Relaxed surfaces of ScV2O4 (I41/amd)

Miller indices refer to the conventional cell with roughly a = 6.0 Å, c = 8.9 Å. A slab's termination, or an adsorbate's site, needn't be the most stable one. Unless it was free, the lattice is the bulk crystal's, which may come from another functional.

A (001) slab (24 O, 6 Sc and 12 V atoms, net moment 0.1 μB), relaxed in r2SCAN with the first 14 atoms held:
42
Lattice="5.9841 0 0 0 5.9841 0 0 0 27.0968" pbc="T T F"
Sc 2.992 4.488 11.848
O 0 0.083 12.846
O 0 2.909 12.846
V 1.496 1.496 12.948
V 4.488 1.496 12.948
O 2.992 0.083 13.05
O 2.992 2.909 13.05
Sc 0 4.488 14.047
O 1.579 1.496 15.045
O 4.405 1.496 15.045
V 2.992 0 15.147
V 2.992 2.992 15.147
O 1.579 4.488 15.249
O 4.405 4.488 15.249
Sc 0 1.496 7.57
O 2.992 3.115 8.438
O 2.992 5.861 8.438
O 0 3.084 8.634
O 0 5.892 8.634
V 1.595 4.488 8.677
V 4.389 4.488 8.677
Sc 2.992 1.496 9.581
O 1.376 4.488 10.677
O 4.608 4.488 10.677
V 0 0.044 10.758
O 1.445 1.496 10.835
O 4.539 1.496 10.835
V 0 2.948 10.758
Sc 0 1.496 16.247
O 2.992 3.03 17.249
O 2.992 5.946 17.249
O 0 3.142 17.359
V 1.576 4.488 17.35
V 4.408 4.488 17.35
O 0 5.834 17.359
Sc 2.992 1.496 18.585
V 0 3.029 19.353
O 1.29 4.488 19.362
O 4.694 4.488 19.362
V 0 5.947 19.353
O 1.271 1.496 19.523
O 4.714 1.496 19.523
